Relaxed surfaces of NaCuIn2Te4 (I-4)

Miller indices refer to the conventional cell with roughly a = 6.5 Å, c = 12.8 Å. A slab's termination, or an adsorbate's site, needn't be the most stable one. Unless it was free, the lattice is the bulk crystal's, which may come from another functional.

A (101) slab (3 Cu, 6 In, 3 Na and 12 Te atoms), relaxed in r2SCAN+rVV10 with the first 12 atoms held:
24
Lattice="6.4579 0 0 -3.229 7.1726 0 0 0 31.4951" pbc="T T F"
In 0 1.406 11.735
Te 1.454 6.532 12.552
Na 3.229 4.265 13.177
Te 1.651 1.91 13.977
Cu 0 7.125 14.618
Te -1.454 5.111 15.37
In 0 2.812 16.06
Te 4.807 0.601 16.574
In 3.229 5.671 17.501
Te 1.454 3.625 18.319
Na 3.229 1.358 18.943
Te -1.578 6.176 19.743
Te 1.7 5.093 8.111
Na 5.208 1.048 8.356
Cu 2.662 3.185 9.439
Te 1.666 0.844 9.503
In 0.073 5.729 10.204
Te 4.842 3.5 10.722
Cu 0.114 4.337 20.434
Te 5.155 2.234 21.08
In 3.244 7.002 21.888
In 2.825 2.647 22.523
Te 1.379 5.004 22.583
Te 1.851 0.491 23.874

A (100) slab (4 Cu, 8 In, 4 Na and 16 Te atoms), relaxed in r2SCAN+rVV10:
32
Lattice="6.4579 0 0 0 12.8094 0 0 0 27.809" pbc="T T F"
Te 5.095 10.908 7.522
Te 1.648 1.401 7.566
Na 2.933 8.953 8.344
In 3.514 12.643 8.91
Cu 6.037 9.902 9.63
In 0.577 2.618 9.737
Te 1.767 10.874 10.52
Te 1.888 4.879 10.665
Te 4.887 7.88 10.677
Te 4.685 1.621 10.816
Cu 3.145 3.211 12.176
In 0.071 6.272 12.321
Na 6.441 12.489 12.264
In 3.229 9.387 12.406
Te 1.79 1.598 13.724
Te 4.848 4.492 13.668
Te 1.439 8.003 14.085
Te 4.839 10.897 14.141
In 0 2.982 15.403
Na 3.245 6.084 15.545
In 3.158 12.677 15.488
Cu 0.084 9.616 15.633
Te 5.002 8.026 16.993
Te 4.8 1.476 17.132
Te 1.341 11.284 17.144
Te 1.462 4.469 17.289
In 2.652 9.023 18.073
Cu 3.65 3.498 18.179
In 6.173 6.238 18.899
Na 0.295 2.548 19.465
Te 1.581 7.806 20.243
Te 4.591 4.503 20.287

A (101) slab (6 Cu, 12 In, 6 Na and 24 Te atoms), relaxed in r2SCAN+rVV10 with the first 26 atoms held:
48
Lattice="7.8659 0 0 -2.5639 11.7774 0 0 0 32.1196" pbc="T T F"
Te 0.144 1.881 11.752
Te 2.795 7.77 11.752
Na 5.215 1.193 12.376
Na 0 7.082 12.376
Te 3.715 3.599 13.177
Te -1.5 9.488 13.177
Cu 1.282 2.964 13.818
Cu 3.933 8.853 13.818
Te 0.043 5.117 14.57
Te 2.694 11.006 14.57
In 5.215 4.734 15.26
In 0 10.623 15.26
Te 1.226 1.259 15.774
Te 3.877 7.148 15.774
In 6.497 0.616 16.701
In 1.282 6.505 16.701
Te 5.359 3.075 17.518
Te 0.144 8.963 17.518
Na 2.564 2.387 18.143
Na 5.215 8.276 18.143
Te 1.064 4.792 18.943
Te 3.715 10.681 18.943
Cu 6.497 4.157 19.585
Cu 1.282 10.046 19.585
Te 2.607 0.422 20.336
Te 5.258 6.31 20.336
Te 1.328 7.842 7.326
Cu -0.791 8.273 8.526
Te 5.344 10.086 8.609
Te 2.846 4.182 8.665
In 2.759 9.078 9.226
Cu 3.487 1.928 9.303
Te 6.515 6.038 9.78
In 0.416 3.922 9.927
Te 1.377 11.494 10.186
In -1.305 11.135 10.891
In 4.04 5.371 11.011
In 2.527 6.08 20.951
In 5.147 11.738 21.103
Te 6.615 2.546 21.613
Te 1.358 8.498 21.704
In 3.876 2.343 21.813
In -1.261 7.709 22.519
Te 2.533 4.291 23.189
Te 5.276 10.099 23.273
Na -0.41 3.969 24.175
Na 3.519 7.543 24.169
Te 6.377 6.57 24.974

A (110) slab (3 Cu, 6 In, 3 Na and 12 Te atoms), relaxed in r2SCAN+rVV10 with the first 8 atoms held:
24
Lattice="7.8659 0 0 -2.5639 7.4363 0 0 0 26.4625" pbc="T T F"
Te 2.507 6.518 11.976
Na 0 0 12.115
In 2.651 3.718 12.115
Te -0.043 2.942 12.255
Te 4.151 2.82 14.311
In 3.933 0 14.399
Cu -1.282 3.718 14.399
Te -1.226 6.311 14.486
Na 2.731 3.599 7.398
Te -0.247 2.829 7.474
Te 2.357 6.604 7.456
In 7.275 0.185 8.177
Te -1.035 6.623 9.658
Cu 1.542 7.431 9.739
Te 4.019 2.612 9.918
In -1.279 3.81 9.878
Te 0.048 2.827 16.41
In 0.031 0.027 16.709
Te 2.677 6.523 16.734
Na 2.898 3.476 17.041
Cu 3.782 0.381 18.354
In 6.307 3.913 18.416
Te -1.041 6.654 18.969
Te 4.261 2.537 19.555

A (102) slab (5 Cu, 10 In, 5 Na and 20 Te atoms), relaxed in r2SCAN+rVV10 with the first 8 atoms held:
40
Lattice="6.4579 0 0 0 18.1906 0 0 0 24.2543" pbc="T T F"
Te 1.578 4.468 11.958
In 3.229 2.18 12.171
In 3.229 6.727 12.171
Te 1.775 9.127 12.245
Cu 3.229 11.275 12.171
Te 1.651 13.336 12.183
Na 3.229 15.823 12.171
Te 1.454 18.17 12.297
Te 1.987 9.029 7.139
Te 1.104 4.682 7.454
Te 1.566 17.826 7.502
Na 2.975 2.277 7.606
Te 1.565 13.604 7.602
In 2.82 6.584 8.236
In 2.921 11.321 8.324
Cu 2.702 15.743 8.303
Na 0.16 8.935 9.617
Te 4.797 15.915 9.699
Cu 0.141 4.339 9.813
In 0.1 18.175 9.764
Te 4.968 2.308 9.906
In 6.429 13.704 9.943
Te 4.962 6.464 9.959
Te 4.886 11.318 10.207
Te 4.714 11.233 14.338
Te 5.009 2.048 14.38
Te 4.669 6.759 14.542
In 0.026 8.97 14.51
In 6.439 13.403 14.459
Te 5.141 15.969 14.463
Cu 0.111 18.162 14.509
Na 0.29 4.619 14.789
In 2.844 15.912 15.975
In 2.978 2.323 16.226
Cu 2.693 6.722 16.155
Te 1.47 18.183 16.723
Te 1.572 13.611 16.773
Na 3.131 10.846 16.893
Te 1.182 8.581 16.955
Te 2.003 4.568 17.287
